Relaxed point defects in Cs2Sn2O3 (I213)

Each is one defect in a periodic cell, named by the atoms that it adds and removes. Nearby atoms may have rearranged, and its site needn't be the most stable one. Unless it was free, the lattice is the bulk crystal's, which may come from another functional.

One O vacancy (Cs16O23Sn16, charge +2), loosely relaxed in r2SCAN:
55
Lattice="-9.0152 -9.0152 0 -9.0152 0 -9.0152 0 -9.0152 -9.0152" pbc="T T T"
Sn -17.814 -17.814 -17.819
Cs -11.309 -11.187 -15.823
O -8.896 -9.012 -15.769
Cs -15.72 -15.749 -15.712
Sn -9.225 -13.323 -13.732
O -9.002 -11.283 -13.664
Sn -8.792 -9.235 -13.722
O -11.274 -13.382 -13.533
O -6.744 -9.139 -13.532
O -13.556 -11.261 -13.399
Sn -13.316 -13.313 -13.312
Sn -13.724 -9.224 -13.321
Sn -4.705 -9.231 -13.296
Cs -11.255 -6.802 -11.364
Cs -6.78 -6.666 -11.399
Cs -11.205 -15.812 -11.32
O -13.382 -13.519 -11.269
O -13.689 -9.015 -11.296
Cs -6.804 -11.371 -11.249
Cs -11.207 -11.233 -11.217
O -4.654 -9.028 -11.24
Cs -15.799 -11.363 -11.15
Sn -13.316 -13.736 -9.228
Sn -13.73 -8.81 -9.239
Sn -4.703 -8.809 -9.216
O -13.517 -6.765 -9.158
Sn -13.316 -4.722 -9.226
O -4.537 -6.773 -9.148
O -11.275 -13.661 -9.011
O -15.769 -8.894 -9.008
O -6.816 -8.904 -9.027
O -11.263 -4.653 -9.007
O -9.007 -15.767 -8.881
Sn -9.227 -13.726 -8.804
Sn -8.773 -8.783 -8.761
O -9.041 -6.826 -8.805
Sn -9.231 -4.714 -8.798
O -9.138 -13.491 -6.753
Cs -6.591 -11.5 -6.832
Cs -11.475 -11.31 -6.837
O -9.129 -4.56 -6.767
Cs -6.701 -2.292 -6.83
Cs -2.293 -6.843 -6.71
Cs -11.474 -6.729 -6.69
Cs -6.589 -6.535 -6.698
Sn -8.781 -9.245 -4.776
Sn -9.235 -13.313 -4.725
O -9.05 -11.201 -4.735
O -6.822 -9.135 -4.521
O -2.249 -4.371 -4.509
O -4.503 -2.26 -4.368
Sn -4.303 -4.303 -4.295
Cs -6.813 -6.665 -2.271
O -4.367 -4.51 -2.252
Cs -2.235 -2.222 -2.147

One Cs vacancy (Cs15O24Sn16, charge -1), loosely relaxed in r2SCAN:
55
Lattice="-9.0152 -9.0152 0 -9.0152 0 -9.0152 0 -9.0152 -9.0152" pbc="T T T"
Sn -17.8 -17.804 -17.804
Cs -11.318 -11.203 -15.84
O -8.904 -9.123 -15.781
Sn -9.226 -13.307 -13.728
Sn -8.794 -9.198 -13.739
O -9.057 -11.26 -13.627
O -11.275 -13.418 -13.535
O -13.512 -11.273 -13.419
O -6.774 -9.27 -13.413
Sn -13.332 -13.332 -13.334
Sn -13.72 -9.225 -13.31
Sn -4.732 -9.209 -13.326
Cs -6.81 -6.708 -11.405
Cs -11.205 -15.835 -11.324
O -13.401 -13.515 -11.277
O -13.613 -9.067 -11.265
O -4.604 -9.018 -11.266
Cs -11.204 -6.805 -11.339
Cs -15.832 -11.316 -11.209
Cs -6.813 -11.342 -11.203
Cs -11.203 -11.21 -11.213
O -13.415 -6.768 -9.28
Sn -13.304 -13.726 -9.232
Sn -13.735 -8.786 -9.209
Sn -4.709 -8.812 -9.222
O -4.505 -6.762 -9.153
Sn -13.316 -4.73 -9.22
O -11.258 -13.622 -9.062
O -15.777 -8.913 -9.124
O -6.762 -8.89 -9.032
O -11.257 -4.602 -9.01
O -9.111 -15.78 -8.92
O -9.015 -6.757 -8.888
Sn -9.201 -13.74 -8.788
Sn -8.807 -8.805 -8.807
Sn -9.212 -4.706 -8.81
O -9.275 -13.423 -6.77
Cs -6.708 -11.399 -6.81
Cs -11.339 -11.201 -6.814
O -8.875 -9.012 -6.761
O -9.131 -4.507 -6.761
Cs -6.688 -2.283 -6.83
Cs -11.401 -6.805 -6.716
Cs -2.272 -6.819 -6.708
Cs -6.7 -6.706 -6.711
Sn -9.212 -13.326 -4.733
Sn -8.805 -9.219 -4.713
O -9.008 -11.265 -4.625
O -6.756 -9.138 -4.506
O -2.247 -4.397 -4.479
O -4.469 -2.242 -4.404
Sn -4.291 -4.287 -4.293
Cs -6.812 -6.698 -2.276
O -4.388 -4.457 -2.249
Cs -2.195 -2.201 -2.206

One Sn vacancy (Cs16O24Sn15, charge -2), relaxed in r2SCAN:
55
Lattice="-9.0152 -9.0152 0 -9.0152 0 -9.0152 0 -9.0152 -9.0152" pbc="T T T"
Cs -16.137 -16.135 -16.139
Cs -11.239 -11.163 -15.789
O -9.179 -9.12 -15.385
Sn -9.225 -13.43 -13.692
O -11.291 -13.472 -13.518
O -13.51 -11.287 -13.467
Sn -8.856 -9.325 -13.454
O -8.976 -11.43 -13.417
Sn -13.687 -9.221 -13.43
O -6.759 -9.187 -13.428
Sn -13.345 -13.342 -13.345
Sn -4.73 -9.222 -13.309
O -13.422 -8.978 -11.43
Cs -11.182 -6.767 -11.37
Cs -6.811 -6.713 -11.368
O -13.459 -13.511 -11.292
O -4.578 -9.034 -11.251
Cs -11.168 -15.78 -11.236
Cs -6.777 -11.375 -11.183
Cs -15.778 -11.231 -11.164
Cs -11.232 -11.237 -11.234
Sn -13.441 -8.857 -9.326
O -9.116 -15.364 -9.186
Sn -13.43 -13.693 -9.228
Sn -4.701 -8.799 -9.212
O -13.416 -6.761 -9.196
O -4.483 -6.754 -9.156
Sn -13.307 -4.731 -9.225
O -15.372 -9.181 -9.111
O -11.433 -13.416 -8.964
O -6.746 -8.868 -9.008
O -11.249 -4.568 -9.03
Sn -9.326 -13.433 -8.856
O -8.996 -6.737 -8.867
Sn -8.805 -8.799 -8.806
Sn -9.209 -4.694 -8.795
Cs -2.072 -6.921 -6.933
Cs -6.929 -2.068 -6.917
O -9.19 -13.429 -6.758
Cs -6.713 -11.367 -6.811
Cs -11.377 -11.177 -6.767
O -9.15 -4.485 -6.75
O -8.873 -9.006 -6.747
Cs -11.367 -6.807 -6.718
Cs -6.683 -6.685 -6.689
Sn -9.222 -13.307 -4.729
Sn -8.794 -9.209 -4.702
O -9.029 -11.248 -4.575
O -6.747 -9.147 -4.493
O -2.252 -4.363 -4.459
O -4.464 -2.251 -4.365
Sn -4.305 -4.304 -4.302
O -4.362 -4.454 -2.251
Cs -2.189 -2.189 -2.189
Cs -6.919 -6.932 -2.067

One Sn vacancy (Cs16O24Sn15, charge -1, atomic moments summing to 0.7 μB), relaxed in r2SCAN:
55
Lattice="-9.0152 -9.0152 0 -9.0152 0 -9.0152 0 -9.0152 -9.0152" pbc="T T T"
Cs -16.122 -16.129 -16.127
Cs -11.246 -11.17 -15.802
O -9.195 -9.106 -15.353
Sn -9.231 -13.441 -13.697
O -11.294 -13.47 -13.525
O -13.515 -11.287 -13.473
O -8.958 -11.445 -13.399
Sn -8.84 -9.356 -13.437
Sn -13.691 -9.226 -13.441
O -6.764 -9.18 -13.414
Sn -13.347 -13.344 -13.347
Sn -4.734 -9.226 -13.295
O -13.395 -8.963 -11.446
Cs -11.167 -6.759 -11.392
Cs -6.818 -6.702 -11.377
Cs -11.172 -15.793 -11.255
O -13.463 -13.516 -11.291
Cs -11.247 -11.239 -11.253
Cs -6.759 -11.399 -11.166
Cs -15.789 -11.237 -11.168
O -4.567 -9.033 -11.243
Sn -13.441 -8.841 -9.357
O -9.101 -15.334 -9.204
Sn -13.443 -13.696 -9.235
Sn -4.708 -8.794 -9.208
O -13.414 -6.768 -9.189
Sn -13.292 -4.735 -9.228
O -15.358 -9.187 -9.109
O -4.485 -6.748 -9.148
O -6.753 -8.883 -9.016
O -11.238 -4.569 -9.037
O -11.451 -13.382 -8.947
O -9.011 -6.762 -8.884
Sn -9.372 -13.426 -8.829
Sn -8.801 -8.809 -8.801
Sn -9.205 -4.716 -8.795
Cs -2.082 -6.923 -6.92
Cs -6.924 -2.078 -6.916
O -9.17 -13.411 -6.764
Cs -6.69 -11.373 -6.815
O -8.882 -9.015 -6.754
O -9.142 -4.491 -6.753
Cs -11.4 -11.154 -6.747
Cs -11.369 -6.811 -6.705
Cs -6.686 -6.686 -6.686
Sn -9.229 -13.291 -4.73
Sn -8.792 -9.206 -4.708
O -9.028 -11.243 -4.564
O -6.747 -9.141 -4.492
O -2.251 -4.359 -4.468
O -4.47 -2.25 -4.358
Sn -4.306 -4.303 -4.303
O -4.361 -4.46 -2.251
Cs -2.185 -2.183 -2.18
Cs -6.907 -6.921 -2.087

One interstitial O atom (Cs16O25Sn16, charge -2), loosely relaxed in r2SCAN:
57
Lattice="-9.0152 -9.0152 0 -9.0152 0 -9.0152 0 -9.0152 -9.0152" pbc="T T T"
Sn -17.841 -17.817 -17.826
Cs -11.344 -11.217 -15.856
O -9.022 -9.003 -15.788
Cs -15.765 -15.818 -15.651
Sn -9.224 -13.292 -13.741
O -9.027 -11.252 -13.671
Sn -9.161 -9.162 -13.691
O -6.426 -9.048 -13.634
O -11.271 -13.432 -13.537
O -11.277 -9.173 -13.532
O -13.525 -11.255 -13.41
Sn -13.402 -9.166 -13.386
Sn -13.318 -13.296 -13.332
Cs -15.824 -11.194 -11.356
Cs -6.811 -11.179 -11.375
Cs -11.165 -6.839 -11.359
Cs -6.789 -6.798 -11.426
Cs -11.21 -15.806 -11.318
O -13.402 -13.542 -11.291
O -13.545 -9.006 -11.291
Cs -11.21 -11.219 -11.218
O -4.508 -9.036 -11.215
Sn -13.333 -13.718 -9.24
Sn -13.714 -8.812 -9.249
Sn -4.701 -8.8 -9.194
Sn -13.321 -4.719 -9.233
O -13.513 -6.768 -9.146
O -4.532 -6.747 -9.147
O -11.278 -13.649 -9.024
O -15.777 -8.889 -9.023
O -6.762 -8.909 -9.038
O -11.264 -4.636 -9.03
O -9.027 -15.774 -8.929
Sn -8.821 -8.792 -8.867
O -8.988 -6.737 -8.913
Sn -9.221 -13.728 -8.824
Sn -9.208 -4.695 -8.818
Cs -11.339 -11.258 -6.857
O -9.149 -13.551 -6.78
O -9.002 -9.038 -6.846
O -9.14 -4.525 -6.768
Cs -6.71 -11.187 -6.699
Cs -11.329 -6.794 -6.748
Cs -2.365 -6.84 -6.703
Cs -6.713 -2.17 -6.712
Cs -6.734 -6.798 -6.635
Sn -9.228 -13.342 -4.734
O -9.132 -11.303 -4.665
Sn -9.027 -9.211 -4.749
O -2.252 -4.508 -4.517
O -7.077 -9.048 -4.433
O -4.354 -2.268 -4.384
Sn -4.29 -4.309 -4.306
Sn -4.475 -0.176 -4.298
Cs -6.785 -6.789 -2.41
O -4.38 -4.521 -2.261
Cs -2.176 -2.243 -2.19

One interstitial O atom (Cs16O25Sn16, charge -1, atomic moments summing to 0.7 μB), loosely relaxed in r2SCAN:
57
Lattice="-9.0152 -9.0152 0 -9.0152 0 -9.0152 0 -9.0152 -9.0152" pbc="T T T"
Sn -17.841 -17.822 -17.826
Cs -11.341 -11.192 -15.828
O -8.949 -8.997 -15.779
Cs -15.759 -15.768 -15.684
Sn -9.227 -13.311 -13.742
O -9.056 -11.269 -13.672
Sn -9.04 -9.2 -13.715
O -11.358 -9.051 -13.561
O -11.27 -13.469 -13.529
O -6.775 -9.149 -13.539
O -13.536 -11.306 -13.417
Sn -13.316 -13.345 -13.33
Sn -13.512 -9.255 -13.339
Sn -4.753 -9.202 -13.342
Cs -11.184 -6.847 -11.382
Cs -6.839 -6.731 -11.36
Cs -11.213 -15.842 -11.337
O -13.409 -13.538 -11.283
Cs -15.795 -11.281 -11.266
Cs -6.857 -11.279 -11.28
Cs -11.198 -11.189 -11.256
O -13.605 -9.012 -11.294
O -4.62 -9.011 -11.282
Sn -13.315 -13.728 -9.235
Sn -13.724 -8.811 -9.245
Sn -4.711 -8.81 -9.239
O -13.525 -6.768 -9.161
O -4.518 -6.761 -9.158
Sn -13.314 -4.72 -9.242
O -11.268 -13.645 -9.04
O -15.781 -8.895 -9.029
O -6.761 -8.899 -9.032
O -11.269 -4.641 -9.023
O -9.012 -15.774 -8.908
O -8.991 -6.754 -8.899
Sn -9.223 -13.729 -8.818
Sn -8.808 -8.804 -8.821
Sn -9.222 -4.707 -8.821
O -9.14 -13.51 -6.773
Cs -6.665 -11.3 -6.807
Cs -11.316 -11.192 -6.818
O -8.887 -9.007 -6.776
O -9.142 -4.523 -6.772
Cs -6.755 -2.251 -6.774
Cs -11.321 -6.822 -6.724
Cs -2.34 -6.836 -6.686
Cs -6.68 -6.714 -6.709
Sn -9.211 -13.308 -4.727
Sn -8.741 -9.208 -4.727
O -8.983 -11.262 -4.649
O -6.706 -9.103 -4.541
O -2.242 -4.331 -4.516
O -4.505 -2.245 -4.401
Sn -4.292 -4.287 -4.317
Cs -6.78 -6.737 -2.367
O -4.383 -4.492 -2.271
Cs -2.203 -2.177 -2.223

One interstitial Cs atom (Cs17O24Sn16, charge +1), loosely relaxed in r2SCAN:
57
Lattice="-9.0152 -9.0152 0 -9.0152 0 -9.0152 0 -9.0152 -9.0152" pbc="T T T"
Sn -17.816 -17.771 -17.636
Cs -15.147 -15.726 -15.931
Cs -11.321 -11.299 -15.914
O -8.843 -9.421 -15.688
Cs -9.021 -6.778 -14.232
O -11.211 -13.252 -13.579
O -8.364 -11.826 -13.639
Sn -8.78 -9.861 -13.646
O -13.531 -11.271 -13.459
Sn -13.263 -13.297 -13.399
Sn -13.781 -9.244 -13.396
Sn -4.801 -9.242 -13.362
O -6.864 -9.133 -13.413
Cs -11.239 -15.827 -11.368
O -13.332 -13.533 -11.358
O -13.709 -9.009 -11.355
O -4.6 -8.973 -11.336
Cs -11.275 -6.879 -11.335
Cs -6.756 -6.64 -11.337
Cs -11.231 -11.307 -11.183
Cs -15.824 -11.23 -11.193
Cs -6.726 -11.467 -11.114
Sn -13.31 -13.69 -9.33
Sn -13.727 -8.85 -9.325
Sn -4.767 -8.788 -9.314
Sn -13.266 -4.734 -9.314
O -13.411 -6.804 -9.246
O -4.616 -6.719 -9.245
O -6.797 -8.896 -9.146
O -9.015 -6.759 -9.132
O -11.239 -4.621 -9.132
O -11.267 -13.755 -8.992
O -15.774 -8.776 -8.996
Sn -8.836 -8.802 -8.927
Sn -9.198 -4.717 -8.925
Sn -9.223 -13.784 -8.624
O -9.017 -15.778 -8.08
Cs -6.718 -11.232 -6.899
Cs -11.438 -11.081 -6.925
O -8.866 -8.874 -6.877
Cs -11.293 -6.849 -6.864
Cs -2.881 -6.812 -6.913
Cs -6.738 -6.67 -6.861
O -9.158 -4.65 -6.875
Cs -6.589 -2.432 -6.924
O -9.197 -13.122 -6.673
Sn -8.827 -8.861 -4.814
Sn -9.204 -4.653 -4.813
Sn -9.244 -12.677 -4.631
O -9.651 -10.711 -4.626
O -6.819 -9.26 -4.556
O -2.145 -4.384 -4.386
O -4.507 -2.254 -4.364
Sn -4.209 -4.28 -4.345
Cs -6.797 -6.702 -2.362
O -4.412 -4.549 -2.321
Cs -2.28 -2.055 -2.104

One interstitial Sn atom (Cs16O24Sn17, charge +2), relaxed in r2SCAN:
57
Lattice="-9.0152 -9.0152 0 -9.0152 0 -9.0152 0 -9.0152 -9.0152" pbc="T T T"
Sn -17.73 -17.869 -17.769
Cs -14.947 -15.883 -15.766
Cs -11.278 -11.227 -15.837
O -8.78 -8.924 -15.671
Sn -9.101 -6.779 -15.179
Sn -9.196 -13.447 -13.768
O -8.779 -11.441 -13.705
O -11.241 -13.36 -13.576
O -13.524 -11.27 -13.499
Sn -8.703 -9.442 -13.531
O -6.696 -9.13 -13.522
Sn -13.29 -13.303 -13.403
Sn -13.75 -9.236 -13.4
Sn -4.656 -9.229 -13.259
Cs -11.287 -15.828 -11.383
O -13.354 -13.488 -11.356
O -13.669 -9.046 -11.354
Cs -11.163 -6.833 -11.407
Cs -6.869 -6.688 -11.403
Cs -15.832 -11.3 -11.278
Cs -11.211 -11.234 -11.28
O -4.6 -9.055 -11.229
Cs -6.755 -11.397 -11.114
Sn -13.391 -13.652 -9.341
Sn -13.659 -8.87 -9.336
Sn -4.785 -8.75 -9.22
O -13.357 -6.834 -9.23
O -4.695 -6.671 -9.246
Sn -13.245 -4.758 -9.222
O -6.818 -8.942 -9.092
O -11.215 -4.577 -9.074
O -11.315 -13.741 -8.981
O -15.738 -8.781 -9.019
O -9.024 -6.769 -8.99
Sn -8.855 -8.823 -8.864
Sn -9.178 -4.712 -8.865
Sn -9.31 -13.713 -8.771
O -9.043 -15.794 -8.262
Cs -6.744 -11.31 -6.83
Cs -11.398 -11.144 -6.819
O -8.92 -8.965 -6.803
Cs -11.215 -6.826 -6.763
Cs -6.858 -6.704 -6.762
Cs -3.218 -6.6 -6.751
O -9.106 -4.569 -6.806
Cs -6.615 -2.376 -6.812
O -9.173 -13.613 -6.679
O -9.222 -11.108 -4.683
Sn -8.832 -9.096 -4.749
O -6.786 -9.167 -4.552
Sn -9.294 -13.11 -4.541
O -2.292 -4.4 -4.539
O -4.48 -2.239 -4.356
Sn -4.333 -4.264 -4.247
Cs -6.733 -6.703 -2.381
O -4.383 -4.46 -2.221
Cs -2.237 -2.125 -2.102

One interstitial Sn atom (Cs16O24Sn17, charge +1, atomic moments summing to 0.5 μB), loosely relaxed in r2SCAN:
57
Lattice="-9.0152 -9.0152 0 -9.0152 0 -9.0152 0 -9.0152 -9.0152" pbc="T T T"
Sn -17.72 -17.838 -17.724
Cs -14.913 -16.024 -15.767
Cs -11.232 -11.17 -15.831
O -8.628 -9.053 -15.666
Sn -9.131 -6.846 -15.016
O -8.752 -11.483 -13.658
O -11.243 -13.357 -13.614
O -13.518 -11.257 -13.579
Sn -13.297 -13.295 -13.467
Sn -8.659 -9.463 -13.55
Sn -13.746 -9.22 -13.447
O -6.65 -9.215 -13.418
Sn -4.621 -9.236 -13.202
Cs -11.156 -6.836 -11.455
Cs -6.886 -6.683 -11.466
Cs -11.276 -15.82 -11.38
O -13.387 -13.458 -11.422
O -13.639 -9.071 -11.397
Cs -15.845 -11.284 -11.314
Cs -11.195 -11.251 -11.308
O -4.542 -9.125 -11.167
Cs -6.775 -11.383 -11.066
Sn -13.393 -13.631 -9.406
Sn -13.649 -8.877 -9.376
O -13.334 -6.844 -9.32
O -4.722 -6.644 -9.347
Sn -4.779 -8.708 -9.186
Sn -13.249 -4.78 -9.173
O -11.317 -13.731 -9.095
O -6.819 -8.928 -9.087
O -15.725 -8.811 -9.101
O -11.213 -4.578 -9.059
O -9.028 -6.763 -9
Sn -8.858 -8.816 -8.878
Sn -9.174 -4.705 -8.878
Sn -9.316 -13.758 -8.697
O -9.012 -15.804 -8.19
Cs -6.788 -11.344 -6.826
Cs -11.413 -11.151 -6.805
O -8.938 -8.958 -6.816
Cs -11.216 -6.826 -6.777
Cs -6.87 -6.709 -6.773
O -9.082 -4.562 -6.819
Cs -6.59 -2.382 -6.8
Cs -3.255 -6.404 -6.749
O -9.38 -13.531 -6.649
Sn -8.842 -9.091 -4.758
Sn -9.195 -4.457 -4.762
O -9.222 -11.096 -4.678
Sn -9.34 -13.12 -4.553
O -6.79 -9.158 -4.575
O -2.344 -4.346 -4.42
O -4.45 -2.231 -4.369
Sn -4.373 -4.245 -4.172
Cs -6.747 -6.707 -2.362
O -4.438 -4.366 -2.14
Cs -2.209 -2.132 -2.067

O in place of one Cs atom (Cs15O25Sn16, charge -1), loosely relaxed in r2SCAN:
56
Lattice="-9.0152 -9.0152 0 -9.0152 0 -9.0152 0 -9.0152 -9.0152" pbc="T T T"
Sn -17.846 -17.847 -17.849
Cs -11.342 -11.211 -15.928
O -8.954 -9.184 -15.831
O -14.299 -14.216 -14.244
Sn -9.18 -13.3 -13.754
Sn -8.802 -9.214 -13.791
O -9.15 -11.261 -13.62
O -13.361 -11.2 -13.527
O -6.787 -9.367 -13.518
O -11.219 -13.532 -13.423
Sn -4.746 -9.274 -13.407
Sn -13.735 -9.174 -13.285
Sn -13.148 -13.141 -13.155
Cs -6.696 -6.643 -11.714
Cs -11.213 -15.906 -11.347
O -4.634 -9.046 -11.346
Cs -11.213 -6.83 -11.33
O -13.494 -13.371 -11.213
Cs -15.901 -11.347 -11.213
Cs -6.831 -11.33 -11.215
O -13.608 -9.172 -11.245
Cs -11.13 -11.133 -11.135
O -13.509 -6.785 -9.382
Sn -4.76 -8.805 -9.304
O -4.477 -6.757 -9.256
Sn -13.392 -4.748 -9.283
Sn -13.288 -13.737 -9.181
O -11.247 -13.608 -9.154
O -15.826 -8.948 -9.179
Sn -13.782 -8.799 -9.205
O -6.794 -8.819 -9.122
O -11.329 -4.628 -9.057
O -9.18 -15.829 -8.955
Sn -9.206 -13.787 -8.794
Sn -8.821 -8.827 -8.819
O -9.134 -6.802 -8.811
Sn -9.286 -4.766 -8.82
Cs -6.727 -2.316 -6.882
O -9.384 -13.52 -6.782
Cs -11.33 -11.214 -6.827
O -8.82 -9.116 -6.79
Cs -6.749 -6.76 -6.756
O -9.235 -4.478 -6.774
Cs -6.652 -11.706 -6.703
Cs -2.319 -6.877 -6.735
Cs -11.672 -6.72 -6.671
Sn -8.804 -9.305 -4.757
Sn -9.28 -13.41 -4.745
O -9.027 -11.35 -4.635
O -6.756 -9.241 -4.477
O -2.308 -4.451 -4.481
O -4.484 -2.3 -4.465
Sn -4.347 -4.341 -4.35
Cs -6.877 -6.725 -2.313
O -4.475 -4.485 -2.31
Cs -2.248 -2.249 -2.249

O in place of one Cs atom (Cs15O25Sn16, charge -3), loosely relaxed in r2SCAN:
56
Lattice="-9.0152 -9.0152 0 -9.0152 0 -9.0152 0 -9.0152 -9.0152" pbc="T T T"
Sn -17.837 -17.804 -17.817
O -8.941 -9.139 -15.801
Cs -11.44 -11.255 -15.745
Sn -8.824 -9.183 -13.761
Sn -9.263 -13.324 -13.734
O -11.302 -13.515 -13.551
O -9.058 -11.264 -13.625
O -13.489 -10.918 -13.564
Sn -13.412 -13.723 -13.392
O -6.806 -9.084 -13.436
Sn -4.725 -8.86 -13.402
O -13.449 -15.798 -13.275
Cs -15.716 -11.307 -11.379
Cs -6.713 -11.328 -11.366
Cs -11.387 -11.221 -11.388
Cs -6.862 -6.679 -11.388
Cs -11.211 -15.849 -11.313
O -13.458 -13.509 -11.297
O -4.648 -9.03 -11.3
O -13.655 -8.939 -11.252
Cs -11.214 -6.835 -11.29
Sn -13.331 -13.727 -9.268
Sn -4.731 -8.813 -9.264
Sn -13.771 -8.798 -9.2
O -13.445 -6.781 -9.152
Sn -13.349 -4.744 -9.198
O -11.284 -13.615 -9.085
O -15.817 -8.916 -9.13
O -4.529 -6.764 -9.127
O -6.78 -8.889 -9.021
O -11.29 -4.605 -8.986
O -9.1 -15.763 -8.869
O -9.05 -6.765 -8.888
Sn -9.224 -13.713 -8.812
Sn -8.829 -8.819 -8.831
Sn -9.247 -4.706 -8.809
O -9.327 -13.392 -6.799
O -8.919 -9.043 -6.794
O -9.134 -4.519 -6.764
Cs -6.64 -11.359 -6.723
Cs -11.457 -11.231 -6.734
Cs -11.439 -6.862 -6.702
Cs -2.295 -6.82 -6.736
Cs -6.749 -6.7 -6.742
Cs -6.633 -2.24 -6.736
Sn -9.19 -13.344 -4.763
Sn -8.889 -9.208 -4.741
O -9.033 -11.268 -4.612
O -6.872 -8.981 -4.484
O -4.595 -2.593 -4.519
O -2.193 -4.534 -4.432
Sn -4.762 -8.974 -4.328
Sn -4.296 -4.54 -4.315
Cs -2.373 -2.202 -2.352
Cs -6.867 -6.68 -2.241
O -4.407 -4.587 -2.226

O in place of one Cs atom (Cs15O25Sn16, charge -2, atomic moments summing to 0.7 μB), loosely relaxed in r2SCAN:
56
Lattice="-9.0152 -9.0152 0 -9.0152 0 -9.0152 0 -9.0152 -9.0152" pbc="T T T"
Sn -17.833 -17.808 -17.821
Cs -11.391 -11.268 -15.795
O -8.932 -9.145 -15.801
Sn -8.812 -9.188 -13.761
Sn -9.255 -13.312 -13.74
O -9.062 -11.259 -13.626
O -11.301 -13.463 -13.533
O -13.596 -11.32 -13.46
O -13.501 -15.766 -13.436
O -6.786 -9.155 -13.436
Sn -4.732 -8.962 -13.355
Sn -13.368 -13.588 -13.328
Sn -13.741 -9.289 -13.342
Cs -11.243 -6.801 -11.372
Cs -6.846 -6.676 -11.401
Cs -11.231 -15.859 -11.323
O -13.454 -13.526 -11.261
Cs -15.82 -11.371 -11.259
Cs -11.283 -11.266 -11.28
Cs -6.791 -11.28 -11.269
O -13.632 -9.099 -11.286
O -4.647 -8.997 -11.273
O -13.459 -6.778 -9.355
Sn -13.324 -13.733 -9.227
O -15.81 -8.918 -9.158
Sn -13.766 -8.797 -9.238
Sn -4.739 -8.807 -9.234
Sn -13.356 -4.741 -9.236
O -11.279 -13.613 -9.081
O -4.527 -6.764 -9.077
O -6.787 -8.893 -9.019
O -11.297 -4.607 -9.027
O -9.12 -15.778 -8.87
O -9.038 -6.758 -8.885
Sn -9.224 -13.737 -8.803
Sn -8.833 -8.803 -8.818
Sn -9.251 -4.711 -8.815
O -9.337 -13.396 -6.789
Cs -6.716 -11.431 -6.794
Cs -11.394 -11.161 -6.797
O -8.899 -9.037 -6.776
O -9.158 -4.503 -6.769
Cs -6.662 -2.223 -6.777
Cs -11.477 -6.844 -6.705
Cs -2.313 -6.811 -6.709
Cs -6.732 -6.707 -6.709
Sn -9.25 -13.325 -4.752
Sn -8.826 -9.222 -4.728
O -9.031 -11.268 -4.62
O -6.784 -9.12 -4.518
O -2.274 -4.401 -4.463
O -4.479 -2.226 -4.427
Sn -4.333 -4.251 -4.316
Cs -6.829 -6.713 -2.321
O -4.437 -4.443 -2.258
Cs -2.275 -2.143 -2.245

O in place of one Sn atom (Cs16O25Sn15, charge -2), loosely relaxed in r2SCAN:
56
Lattice="-9.0152 -9.0152 0 -9.0152 0 -9.0152 0 -9.0152 -9.0152" pbc="T T T"
Cs -16.2 -16.236 -16.204
Cs -11.277 -11.164 -15.783
O -9.3 -9.1 -15.289
Sn -9.287 -13.44 -13.671
O -11.349 -13.502 -13.508
O -9.057 -11.44 -13.375
O -13.512 -11.269 -13.428
Sn -8.935 -9.324 -13.372
Sn -13.712 -9.21 -13.448
O -6.84 -9.204 -13.386
Sn -13.398 -13.335 -13.325
Sn -4.811 -9.203 -13.31
Cs -11.142 -6.635 -11.457
O -13.496 -8.875 -11.444
Cs -6.846 -6.703 -11.35
O -13.474 -13.536 -11.276
O -4.621 -9.015 -11.253
Cs -11.204 -15.791 -11.209
Cs -6.817 -11.368 -11.167
Cs -15.791 -11.254 -11.152
Cs -11.27 -11.287 -11.236
Sn -13.142 -8.709 -9.436
O -16.195 -9.178 -9.309
O -9.166 -15.325 -9.202
Sn -13.474 -13.702 -9.209
Sn -4.73 -8.805 -9.211
O -13.561 -6.723 -9.232
Sn -13.35 -4.689 -9.23
O -4.495 -6.764 -9.133
O -6.772 -8.855 -8.994
O -11.299 -4.606 -9.031
O -11.488 -13.375 -8.929
O -9.044 -6.737 -8.886
Sn -9.376 -13.406 -8.845
O -14.875 -9.561 -8.768
Sn -8.836 -8.795 -8.806
Sn -9.258 -4.697 -8.782
Cs -2.101 -6.892 -6.941
O -9.22 -13.414 -6.755
Cs -6.745 -11.354 -6.817
Cs -11.442 -11.145 -6.763
Cs -7.095 -2.148 -6.846
O -8.931 -8.976 -6.745
Cs -11.396 -6.784 -6.662
Cs -6.728 -6.684 -6.701
O -9.23 -4.518 -6.731
Sn -9.254 -13.272 -4.735
Sn -8.813 -9.186 -4.703
O -9.065 -11.219 -4.595
O -6.76 -9.14 -4.545
O -2.289 -4.319 -4.464
O -4.503 -2.223 -4.367
Sn -4.342 -4.267 -4.301
O -4.378 -4.406 -2.247
Cs -2.203 -2.141 -2.194
Cs -6.978 -6.889 -2.11
